Relaxed structures: P4/nmm LaOCl(001) on P63/mmc CaIn2P2(0001)

5 cells of LaOCl(001) on 6 of CaIn2P2(0001), with [100] along [11-20]; the film is strained by +2.3% and −1.6% in the plane and −0.2% along its normal. The learned potential PET-MAD placed the film on the substrate, for up to three pairs of terminations. DFT then relaxed up to 6 Å on each side of the interface, with the rest of the substrate held and the rest of the film rigid, and the same atoms of each slab alone.

The interface (18 Ca, 30 Cl, 36 In, 30 La, 30 O and 36 P atoms), relaxed in r2SCAN+rVV10:
180
Lattice="4.0356 0 0 0 20.9696 0 0 0 60.48" pbc="T T F"
In 2.017 1.164 7.821
In 0 4.659 7.821
In 2.017 8.154 7.821
In 0 11.649 7.821
In 2.017 15.144 7.821
In 0 18.639 7.821
P 0.001 2.332 9.077
P 2.019 5.827 9.077
P 0.001 9.322 9.077
P 2.019 12.817 9.077
P 0.001 16.312 9.077
P 2.019 19.807 9.077
Ca 0.002 0.003 10.805
Ca 2.019 3.498 10.805
Ca 0.002 6.993 10.805
Ca 2.019 10.488 10.805
Ca 0.002 13.982 10.805
Ca 2.019 17.477 10.805
P 2.018 1.165 12.623
P 0 4.66 12.623
P 2.018 8.155 12.623
P 0 11.65 12.623
P 2.018 15.145 12.623
P 0 18.64 12.623
In 0 2.33 13.799
In 2.018 5.825 13.799
In 0 9.32 13.799
In 2.018 12.815 13.799
In 0 16.31 13.799
In 2.018 19.805 13.799
In 0 2.33 16.579
In 2.018 5.825 16.579
In 0 9.32 16.579
In 2.018 12.815 16.579
In 0 16.31 16.579
In 2.018 19.805 16.579
P 2.018 1.165 17.756
P 0 4.66 17.756
P 2.018 8.155 17.756
P 0 11.65 17.756
P 2.018 15.145 17.756
P 0 18.64 17.756
Ca 0 0 19.545
Ca 2.018 3.495 19.545
Ca 0 6.99 19.545
Ca 2.018 10.485 19.545
Ca 0 13.98 19.545
Ca 2.018 17.475 19.545
P 0 2.33 21.334
P 2.018 5.825 21.334
P 0 9.32 21.334
P 2.018 12.815 21.334
P 0 16.31 21.334
P 2.018 19.805 21.334
In 2.018 1.165 22.51
In 0 4.66 22.51
In 2.018 8.155 22.51
In 0 11.65 22.51
In 2.018 15.145 22.51
In 0 18.64 22.51
In 2.018 1.165 25.29
In 0 4.66 25.29
In 2.018 8.155 25.29
In 0 11.65 25.29
In 2.018 15.145 25.29
In 0 18.64 25.29
P 0 2.33 26.467
P 2.018 5.825 26.467
P 0 9.32 26.467
P 2.018 12.815 26.467
P 0 16.31 26.467
P 2.018 19.805 26.467
Ca 0 0.045 28.174
Ca 2.018 10.451 28.241
Ca 2.018 17.425 28.233
Ca 2.018 3.472 28.306
Ca 0 7.029 28.267
Ca 0 14.04 28.287
P 2.018 1.193 29.898
P 0 18.627 29.947
P 2.018 8.197 29.996
P 0 11.567 30.097
P 2.018 15.213 30.142
P 0 4.482 30.426
In 2.018 19.859 30.809
In 2.018 12.844 30.913
In 2.018 5.896 30.966
In 0 9.216 31.547
In 0 1.872 31.593
In 0.001 16.446 31.584
Cl 2.018 19.685 33.476
Cl 2.019 6.764 33.606
Cl 2.019 11.725 33.551
Cl 2.019 3.156 33.874
Cl 2.019 15.251 33.967
La 0.002 0.871 35.019
La 0.002 9.191 35.043
La 0.002 17.504 35.029
La 0.002 4.977 35.176
La 0.002 13.399 35.212
O 2.019 0.802 36.231
O 2.019 9.189 36.204
O 2.019 17.591 36.24
O 0.002 19.677 36.166
O 0.002 2.889 36.349
O 0.002 7.122 36.271
O 0.002 11.249 36.275
O 2.019 5.025 36.416
O 2.019 13.344 36.446
O 0.002 15.499 36.38
La 2.02 19.678 37.408
La 2.019 2.875 37.538
La 2.019 7.105 37.514
La 2.019 11.264 37.527
La 2.019 15.509 37.554
Cl 0.002 0.802 38.84
Cl 0.002 4.996 38.84
Cl 0.002 9.19 38.84
Cl 0.002 13.384 38.84
Cl 0.002 17.578 38.84
Cl 2.02 2.899 40.639
Cl 2.02 7.093 40.639
Cl 2.02 11.287 40.639
Cl 2.02 15.481 40.639
Cl 2.02 19.675 40.639
La 0.002 0.802 41.97
La 0.002 4.996 41.97
La 0.002 9.19 41.97
La 0.002 13.384 41.97
La 0.002 17.578 41.97
O 2.02 0.802 43.183
O 0.002 2.899 43.173
O 2.02 4.996 43.183
O 0.002 7.093 43.173
O 2.02 9.19 43.183
O 0.002 11.287 43.173
O 2.02 13.384 43.183
O 0.002 15.481 43.173
O 2.02 17.578 43.183
O 0.002 19.675 43.173
La 2.02 2.899 44.386
La 2.02 7.093 44.386
La 2.02 11.287 44.386
La 2.02 15.481 44.386
La 2.02 19.675 44.386
Cl 0.002 0.802 45.717
Cl 0.002 4.996 45.717
Cl 0.002 9.19 45.717
Cl 0.002 13.384 45.717
Cl 0.002 17.578 45.717
Cl 2.02 2.899 47.516
Cl 2.02 7.093 47.516
Cl 2.02 11.287 47.516
Cl 2.02 15.481 47.516
Cl 2.02 19.675 47.516
La 0.005 0.804 48.865
La 0.005 4.998 48.865
La 0.005 9.192 48.865
La 0.005 13.386 48.865
La 0.005 17.58 48.865
O 2.025 0.803 50.073
O 0.006 2.9 50.062
O 2.025 4.997 50.073
O 0.006 7.093 50.062
O 2.025 9.191 50.073
O 0.006 11.287 50.062
O 2.025 13.385 50.073
O 0.006 15.481 50.062
O 2.025 17.579 50.073
O 0.006 19.675 50.062
La 2.022 2.898 51.274
La 2.022 7.092 51.274
La 2.022 11.286 51.274
La 2.022 15.48 51.274
La 2.022 19.674 51.274
Cl 4.035 0.804 52.683
Cl 4.035 4.998 52.683
Cl 4.035 9.192 52.683
Cl 4.035 13.386 52.683
Cl 4.035 17.58 52.683

The strained slab of P4/nmm LaOCl(001) alone (30 Cl, 30 La and 30 O atoms), relaxed in r2SCAN+rVV10:
90
Lattice="4.0356 0 0 0 20.9696 0 0 0 33.6" pbc="T T F"
Cl 2.018 2.897 7.321
Cl 2.018 7.09 7.321
Cl 2.018 11.284 7.321
Cl 2.018 15.478 7.321
Cl 2.018 19.672 7.321
La 0 0.8 8.716
La 0 4.994 8.716
La 0 9.188 8.716
La 0 13.382 8.716
La 0 17.576 8.716
O 2.019 0.8 9.929
O 0.001 2.897 9.919
O 2.019 4.994 9.929
O 0.001 7.091 9.919
O 2.019 9.188 9.929
O 0.001 11.285 9.919
O 2.019 13.382 9.929
O 0.001 15.479 9.919
O 2.019 17.575 9.929
O 0.001 19.673 9.919
La 2.018 2.897 11.131
La 2.018 7.091 11.131
La 2.018 11.285 11.131
La 2.018 15.479 11.131
La 2.018 19.673 11.131
Cl 0 0.8 12.464
Cl 0 4.994 12.464
Cl 0 9.188 12.464
Cl 0 13.381 12.464
Cl 0 17.575 12.464
Cl 2.018 2.897 14.264
Cl 2.018 7.09 14.264
Cl 2.018 11.284 14.264
Cl 2.018 15.478 14.264
Cl 2.018 19.672 14.264
La 0 0.8 15.594
La 0 4.994 15.594
La 0 9.188 15.594
La 0 13.382 15.594
La 0 17.576 15.594
O 2.018 0.8 16.808
O 0 2.897 16.797
O 2.018 4.994 16.808
O 0 7.091 16.797
O 2.018 9.188 16.808
O 0 11.285 16.797
O 2.018 13.382 16.808
O 0 15.479 16.797
O 2.018 17.576 16.808
O 0 19.672 16.797
La 2.018 2.897 18.011
La 2.018 7.091 18.011
La 2.018 11.285 18.011
La 2.018 15.479 18.011
La 2.018 19.672 18.011
Cl 0 0.8 19.341
Cl 0 4.994 19.341
Cl 0 9.188 19.341
Cl 0 13.381 19.341
Cl 0 17.575 19.341
Cl 2.018 2.897 21.14
Cl 2.018 7.09 21.14
Cl 2.018 11.284 21.14
Cl 2.018 15.478 21.14
Cl 2.018 19.672 21.14
La 0.003 0.801 22.489
La 0.003 4.995 22.489
La 0.003 9.189 22.489
La 0.003 13.383 22.489
La 0.003 17.577 22.489
O 2.023 0.801 23.697
O 0.004 2.897 23.686
O 2.023 4.995 23.697
O 0.004 7.091 23.686
O 2.023 9.188 23.697
O 0.004 11.285 23.686
O 2.023 13.382 23.697
O 0.004 15.479 23.686
O 2.023 17.576 23.697
O 0.004 19.673 23.686
La 2.02 2.896 24.899
La 2.02 7.09 24.899
La 2.02 11.284 24.899
La 2.02 15.477 24.899
La 2.02 19.671 24.899
Cl 4.033 0.801 26.307
Cl 4.033 4.995 26.307
Cl 4.033 9.189 26.307
Cl 4.033 13.383 26.307
Cl 4.033 17.577 26.307
